Relaxed point defects in ZrTi2N3 (Immm)

Each is one defect in a periodic cell, named by the atoms that it adds and removes. Nearby atoms may have rearranged, and its site needn't be the most stable one. Unless it was free, the lattice is the bulk crystal's, which may come from another functional.

Cu in place of one Zr atom (CuN27Ti18Zr8), relaxed in r2SCAN:
54
Lattice="7.7059 2.1898 -4.6311 7.7059 2.1898 4.6311 4.6235 -6.5695 4.6311" pbc="T T T"
Ti 9.223 0.037 -3.076
N 9.28 2.183 -2.975
N 7.712 0.008 -1.621
N 10.793 -0.002 -1.625
Ti 7.709 2.186 -1.609
Ti 10.862 2.2 -1.54
N 9.259 -2.185 -0.001
N 12.326 -2.193 -0.015
Zr 3.015 -0.012 -0.011
Zr 6.166 0.003 -0.004
Zr 9.271 0.011 -0.003
Zr 12.345 0.018 -0.007
N 9.256 2.191 -0.005
N 12.371 2.203 -0.008
Cu 12.328 -4.277 0.257
Ti 13.859 -2.237 1.54
Ti 10.852 2.201 1.533
Ti 13.906 2.241 1.527
N 7.715 -4.379 1.608
Ti 4.626 -2.183 1.578
Ti 7.713 -2.194 1.574
Ti 10.809 -2.217 1.566
N 4.624 0.001 1.607
N 7.711 0.006 1.614
N 10.795 -0.002 1.618
N 13.875 0 1.619
Ti 7.71 2.189 1.638
N 10.764 -4.379 1.657
N 6.169 -2.19 3.005
N 9.251 -2.187 3.007
N 12.332 -2.197 3.009
N 15.421 -2.188 3.016
N 9.273 2.181 2.968
N 12.33 2.191 3.017
Ti 6.136 -4.46 3.087
Ti 9.182 -4.388 3.094
Ti 12.327 -0.007 3.051
Ti 15.424 0.011 3.054
Ti 6.211 0.08 3.097
Ti 9.212 0.053 3.074
N 7.673 -4.395 4.624
N 10.788 -4.38 4.626
Zr 7.701 -2.206 4.623
Zr 10.776 -2.198 4.629
Zr 13.876 -2.192 4.628
Zr 17.026 -2.178 4.62
N 7.719 0.019 4.62
N 10.788 -0.004 4.629
N 13.875 0 4.628
Ti 9.194 -4.393 6.163
N 9.25 -2.188 6.249
N 12.333 -2.196 6.246
N 10.772 -4.375 7.601
Ti 10.826 -2.24 7.697

Cu in place of one Ti atom (CuN27Ti17Zr9), relaxed in r2SCAN:
54
Lattice="7.7059 2.1898 -4.6311 7.7059 2.1898 4.6311 4.6235 -6.5695 4.6311" pbc="T T T"
Zr 7.71 2.186 -4.587
Ti 9.249 -0.016 -3.045
N 9.304 2.172 -3.043
N 7.719 -0.11 -1.629
N 10.791 0.002 -1.624
Ti 10.754 2.207 -1.593
N 6.169 -2.191 0
N 9.251 -2.186 0.005
N 12.331 -2.192 0.004
Zr 3.123 0.004 -0.023
Zr 6.194 0.029 -0.018
Zr 9.238 0.028 -0.026
Zr 12.331 -0.003 -0.01
N 12.342 2.189 0.011
N 9.32 2.184 0.086
N 7.706 -4.378 1.626
N 10.737 -4.384 1.584
Ti 4.627 -2.196 1.585
Ti 7.715 -2.177 1.588
Ti 10.78 -2.163 1.574
Ti 13.875 -2.186 1.598
N 4.633 -0.001 1.625
N 7.719 0.005 1.624
N 10.793 0.008 1.613
N 13.876 -0.002 1.614
Ti 7.71 2.185 1.59
Ti 10.816 2.184 1.61
Ti 13.893 2.187 1.608
Cu 12.313 -4.191 2.932
Ti 9.286 -4.411 3.037
N 6.169 -2.191 3.008
N 9.256 -2.194 3.008
N 15.385 -2.219 3.016
N 12.327 -2.08 3.001
N 9.248 2.197 3.035
N 12.367 2.212 3.016
Ti 6.152 -4.375 3.053
Ti 15.412 -0.073 3.056
Ti 6.182 -0.007 3.053
Ti 9.272 0.017 3.058
Ti 12.342 0.079 3.055
N 7.702 -4.38 4.645
Zr 7.716 -2.187 4.618
Zr 10.801 -2.214 4.616
Zr 13.858 -2.219 4.622
Zr 16.922 -2.196 4.606
N 7.714 0 4.635
N 10.795 -0.004 4.633
N 10.728 -4.379 4.717
Ti 9.23 -4.38 6.244
N 9.251 -2.201 6.245
N 12.326 -2.196 6.254
N 10.797 -4.387 7.666
Ti 10.778 -2.205 7.689

Cu in place of one N atom (CuN26Ti18Zr9), relaxed in r2SCAN:
54
Lattice="7.7059 2.1898 -4.6311 7.7059 2.1898 4.6311 4.6235 -6.5695 4.6311" pbc="T T T"
Ti 9.25 0.03 -3.039
N 9.247 2.19 -3.037
Ti 10.881 2.184 -1.672
N 7.708 -0.016 -1.647
N 10.801 -0.017 -1.634
N 9.243 -2.245 0
N 12.332 -2.19 0
N 6.169 -2.134 0
Zr 9.258 -0.151 0
Zr 3.085 0.002 0
Zr 6.214 0.031 0
Zr 12.316 0 0
Cu 9.247 2.19 0
N 12.387 2.174 0
Zr 15.409 4.378 0
N 7.704 -4.363 1.647
N 10.745 -4.381 1.588
Ti 4.622 -2.188 1.59
Ti 7.706 -2.19 1.603
Ti 10.79 -2.191 1.59
Ti 13.867 -2.22 1.592
N 4.667 0.001 1.588
N 7.708 -0.016 1.647
N 10.801 -0.017 1.634
N 13.868 -0.005 1.611
Ti 13.873 2.187 1.572
Ti 10.881 2.184 1.672
Ti 6.162 -4.41 3.039
Ti 12.237 -4.374 2.959
N 6.162 -2.195 3.021
N 9.25 -2.185 3.021
N 12.316 -2.173 2.997
N 15.41 -2.173 2.984
Ti 9.25 0.03 3.039
Ti 12.328 0.001 3.041
Ti 15.412 0 3.028
N 9.247 2.19 3.037
N 12.372 2.191 3.043
Ti 9.244 -4.377 3.059
Ti 6.167 -0.002 3.059
N 7.694 -4.374 4.631
N 10.73 -4.364 4.631
Zr 7.706 -2.19 4.631
Zr 10.802 -2.189 4.631
Zr 16.903 -2.22 4.631
Zr 13.859 -2.039 4.631
N 7.718 -0.005 4.631
N 10.785 0 4.631
Ti 9.244 -4.377 6.203
N 9.25 -2.185 6.242
Ti 12.237 -4.374 6.303
N 12.316 -2.173 6.265
N 10.745 -4.381 7.674
Ti 10.79 -2.191 7.672
